Relaxed crystal structures

LaNiZn (P-62m), relaxed in PBEsol:
{"group": "P-62m", "cell": {"a": 7.117, "c": 3.894}, "sites": [["La", "3g", 0.5825, 0, 0.5], ["Zn", "3f", 0.2273, 0, 0], ["Ni", "2c", "1/3", "2/3", 0], ["Ni", "1b", 0, 0, 0.5]]}

Ba3NiZn2 (Cmcm), relaxed in r2SCAN:
{"group": "Cmcm", "cell": {"a": 4.559, "b": 13.511, "c": 13.552}, "sites": [["Ba", "4c", 0, 0.1264, 0.25], ["Ba", "8f", 0, 0.1384, 0.5951], ["Ni", "4c", 0, 0.4703, 0.25], ["Zn", "8f", 0, 0.4533, 0.5858]]}

Ba5NiPd3Zn (Cmc21), relaxed in r2SCAN:
{"group": "Cmc2_1", "cell": {"a": 4.516, "b": 12.093, "c": 23.123}, "sites": [["Ba", "4a", 0, 0.1392, 0.05], ["Ba", "4a", 0, 0.857, 0.1541], ["Ba", "4a", 0, 0.1404, 0.2618], ["Ba", "4a", 0, 0.8705, 0.3565], ["Ba", "4a", 0, 0.1368, 0.4562], ["Ni", "4a", 0, 0.4627, 0.0601], ["Zn", "4a", 0, 0.5521, 0.1533], ["Pd", "4a", 0, 0.4451, 0.251], ["Pd", "4a", 0, 0.5742, 0.3573], ["Pd", "4a", 0, 0.4413, 0.4597]]}

Sr5NiPd3Zn (Cmc21), relaxed in r2SCAN:
{"group": "Cmc2_1", "cell": {"a": 4.371, "b": 11.439, "c": 22.22}, "sites": [["Sr", "4a", 0, 0.1416, 0.051], ["Sr", "4a", 0, 0.8549, 0.1542], ["Sr", "4a", 0, 0.1403, 0.2608], ["Sr", "4a", 0, 0.8654, 0.3571], ["Sr", "4a", 0, 0.1379, 0.4567], ["Ni", "4a", 0, 0.4522, 0.0594], ["Zn", "4a", 0, 0.553, 0.153], ["Pd", "4a", 0, 0.4382, 0.252], ["Pd", "4a", 0, 0.5727, 0.3568], ["Pd", "4a", 0, 0.4371, 0.4602]]}

Sr5NiPd2Zn2 (Cmcm), relaxed in r2SCAN:
{"group": "Cmcm", "cell": {"a": 4.468, "b": 11.587, "c": 22.148}, "sites": [["Sr", "4c", 0, 0.1365, 0.25], ["Sr", "8f", 0, 0.855, 0.3499], ["Sr", "8f", 0, 0.1362, 0.4547], ["Ni", "4c", 0, 0.4553, 0.25], ["Zn", "8f", 0, 0.5507, 0.3472], ["Pd", "8f", 0, 0.4368, 0.4459]]}

Sr5NiPt2Zn2 (Cmcm), relaxed in r2SCAN:
{"group": "Cmcm", "cell": {"a": 4.471, "b": 11.346, "c": 22.168}, "sites": [["Sr", "4c", 0, 0.1388, 0.25], ["Sr", "8f", 0, 0.8543, 0.3527], ["Sr", "8f", 0, 0.1383, 0.4564], ["Ni", "4c", 0, 0.4559, 0.25], ["Zn", "8f", 0, 0.5495, 0.3478], ["Pt", "8f", 0, 0.4359, 0.4465]]}

Sr5NiPd2Zn2 (Pnma), relaxed in r2SCAN:
{"group": "Pnma", "cell": {"a": 8.322, "b": 22.17, "c": 6.193}, "sites": [["Sr", "4c", 0.1814, 0.25, 0.1151], ["Sr", "8d", 0.8213, 0.3496, 0.8697], ["Sr", "8d", 0.1838, 0.4545, 0.1251], ["Ni", "4c", 0.0247, 0.25, 0.5665], ["Zn", "8d", 0.9773, 0.3472, 0.4012], ["Pd", "8d", 0.0311, 0.4457, 0.6031]]}

Sr5NiPd2Zn2 (Cmc21), relaxed in r2SCAN:
{"group": "Cmc2_1", "cell": {"a": 4.476, "b": 11.592, "c": 22.105}, "sites": [["Sr", "4a", 0, 0.1393, 0.053], ["Sr", "4a", 0, 0.858, 0.1545], ["Sr", "4a", 0, 0.1382, 0.2569], ["Sr", "4a", 0, 0.8564, 0.3591], ["Sr", "4a", 0, 0.1359, 0.4641], ["Ni", "4a", 0, 0.4534, 0.06], ["Zn", "4a", 0, 0.553, 0.1544], ["Pd", "4a", 0, 0.4438, 0.2572], ["Zn", "4a", 0, 0.555, 0.3587], ["Pd", "4a", 0, 0.4427, 0.4586]]}
